Relaxed structures: Fm-3m NaBr(100) on F-43m SiC(110)

3 cells of NaBr(100) on 4 of SiC(110), with [001] along [1-10]; the film is strained by +4.5% and −1.5% in the plane and −0.3% along its normal. The learned potential PET-MAD placed the film on the substrate, for up to three pairs of terminations. DFT then relaxed up to 6 Å on each side of the interface, with the rest of the substrate held and the rest of the film rigid, and the same atoms of each slab alone.

The interface (21 Br, 48 C, 21 Na and 48 Si atoms), relaxed in r2SCAN+rVV10:
138
Lattice="-6.1523 0 0 -3.0762 -8.7007 0 0 0 51.2" pbc="T T F"
C -6.155 -7.572 6.83
C -3.079 -7.572 6.83
C -6.155 -3.221 6.83
C -3.079 -3.221 6.83
Si -7.694 -6.748 7.067
Si -4.618 -6.748 7.067
Si -4.618 -2.398 7.067
Si -1.542 -2.398 7.067
Si -6.154 -8.698 8.299
Si -3.077 -8.698 8.299
C -7.692 -5.41 8.336
C -4.616 -5.41 8.336
Si -6.153 -4.348 8.299
Si -3.077 -4.348 8.299
C -4.616 -1.059 8.336
C -1.54 -1.059 8.336
C -6.154 -7.616 9.881
C -3.078 -7.616 9.881
Si -7.692 -6.528 9.907
Si -4.616 -6.528 9.907
C -6.154 -3.266 9.881
C -3.078 -3.266 9.881
Si -4.616 -2.178 9.907
Si -1.539 -2.178 9.907
Si -6.153 -8.698 11.422
Si -3.077 -8.698 11.422
C -7.692 -5.434 11.425
C -4.616 -5.434 11.425
Si -6.153 -4.348 11.422
Si -3.077 -4.348 11.422
C -4.616 -1.084 11.425
C -1.54 -1.084 11.425
C -6.152 -7.613 12.96
C -3.076 -7.613 12.96
Si -7.69 -6.526 12.96
Si -4.614 -6.526 12.96
C -6.152 -3.263 12.96
C -3.076 -3.263 12.96
Si -4.614 -2.175 12.96
Si -1.538 -2.175 12.96
C -7.69 -5.438 14.498
C -4.614 -5.438 14.498
Si -6.152 -4.35 14.498
Si -3.076 -4.35 14.498
C -4.614 -1.088 14.498
C -1.538 -1.088 14.498
Si -3.076 0 14.498
Si 0 0 14.498
C -6.152 -7.613 16.036
C -3.076 -7.613 16.036
Si -7.69 -6.526 16.036
Si -4.614 -6.526 16.036
C -6.152 -3.263 16.036
C -3.076 -3.263 16.036
Si -4.614 -2.175 16.036
Si -1.538 -2.175 16.036
C -7.69 -5.438 17.575
C -4.614 -5.438 17.575
Si -6.152 -4.35 17.575
Si -3.076 -4.35 17.575
C -4.614 -1.088 17.575
C -1.538 -1.088 17.575
Si -3.076 0 17.575
Si 0 0 17.575
C -6.152 -7.611 19.12
C -3.076 -7.609 19.113
Si -7.689 -6.524 19.117
Si -4.615 -6.524 19.118
C -6.152 -3.256 19.11
C -3.076 -3.26 19.114
Si -4.612 -2.168 19.118
Si -1.54 -2.168 19.118
Si -6.152 -4.358 20.63
Si -3.076 -4.361 20.639
Si -6.153 -0.005 20.64
Si -6.152 -8.697 20.663
C -7.691 -5.451 20.657
C -4.613 -5.45 20.658
C -4.611 -1.088 20.653
C -1.541 -1.088 20.653
C -6.152 -7.592 22.237
C -3.076 -7.598 22.223
C -6.152 -3.215 22.177
C -3.076 -3.235 22.199
Si -4.605 -2.159 22.235
Si -1.547 -2.16 22.235
Si -7.686 -6.529 22.25
Si -4.618 -6.529 22.25
Si -6.153 -4.534 23.438
Si -3.076 -4.54 23.5
Si -6.153 -0.258 23.486
Si -3.076 -0.127 23.643
C -7.683 -5.386 23.713
C -4.622 -5.385 23.713
C -4.598 -1.079 23.729
C -1.554 -1.08 23.73
Br -6.149 -7.791 25.966
Na -3.06 -1.995 26.317
Na -3.066 -7.734 26.71
Na -6.139 -4.855 26.658
Br -3.068 -4.82 26.845
Br -6.143 -1.979 26.861
Br -3.069 -7.734 29.613
Br -6.145 -4.942 29.626
Br -3.068 -1.901 29.625
Na -6.145 -7.786 29.731
Na -3.069 -4.795 29.679
Na -6.145 -1.986 29.662
Br -6.145 -7.755 32.591
Na -3.069 -7.755 32.591
Na -6.145 -4.855 32.591
Br -3.069 -4.855 32.591
Br -6.145 -1.955 32.591
Na -3.069 -1.955 32.591
Na -6.145 -7.755 35.528
Br -3.069 -7.755 35.528
Br -6.145 -4.855 35.528
Na -3.069 -4.855 35.528
Na -6.145 -1.955 35.528
Br -3.069 -1.955 35.528
Br -6.145 -7.755 38.464
Na -3.069 -7.755 38.464
Na -6.145 -4.855 38.464
Br -3.069 -4.855 38.464
Br -6.145 -1.955 38.464
Na -3.069 -1.955 38.464
Br -3.069 -7.755 41.386
Na -6.13 -7.75 41.422
Br -6.145 -4.854 41.386
Na -3.054 -4.849 41.422
Br -3.069 -1.954 41.386
Na -6.13 -1.949 41.422
Na -3.062 -7.754 44.273
Na -6.138 -4.854 44.273
Na -3.062 -1.954 44.273
Br -6.14 -7.756 44.399
Br -3.063 -4.856 44.399
Br -6.14 -1.955 44.399

The strained slab of Fm-3m NaBr(100) alone (21 Br and 21 Na atoms), relaxed in r2SCAN+rVV10:
42
Lattice="-6.1523 0 0 -3.0762 -8.7007 0 0 0 32" pbc="T T F"
Br -6.141 -7.729 7.129
Br -3.064 -4.827 7.133
Br -6.142 -1.924 7.133
Na -3.059 -7.725 7.255
Na -6.127 -4.83 7.267
Na -3.058 -1.93 7.261
Na -6.139 -7.728 10.098
Br -3.07 -7.726 10.14
Br -6.147 -4.824 10.141
Na -3.063 -4.829 10.104
Na -6.143 -1.921 10.104
Br -3.073 -1.93 10.141
Br -6.149 -7.736 13.064
Na -3.073 -7.736 13.064
Na -6.149 -4.836 13.064
Br -3.073 -4.836 13.064
Br -6.149 -1.935 13.064
Na -3.073 -1.935 13.064
Na -6.149 -7.736 16
Br -3.073 -7.736 16
Br -6.149 -4.836 16
Na -3.073 -4.836 16
Na -6.149 -1.935 16
Br -3.073 -1.935 16
Br -6.149 -7.736 18.936
Na -3.073 -7.736 18.936
Na -6.149 -4.836 18.936
Br -3.073 -4.836 18.936
Br -6.149 -1.935 18.936
Na -3.073 -1.935 18.936
Na -6.134 -7.73 21.895
Br -3.073 -7.735 21.859
Br -6.149 -4.835 21.859
Na -3.058 -4.83 21.895
Na -6.134 -1.93 21.895
Br -3.073 -1.935 21.859
Na -3.066 -7.735 24.745
Na -6.142 -4.834 24.745
Na -3.066 -1.934 24.745
Br -6.144 -7.736 24.871
Br -3.068 -4.836 24.871
Br -6.144 -1.936 24.871
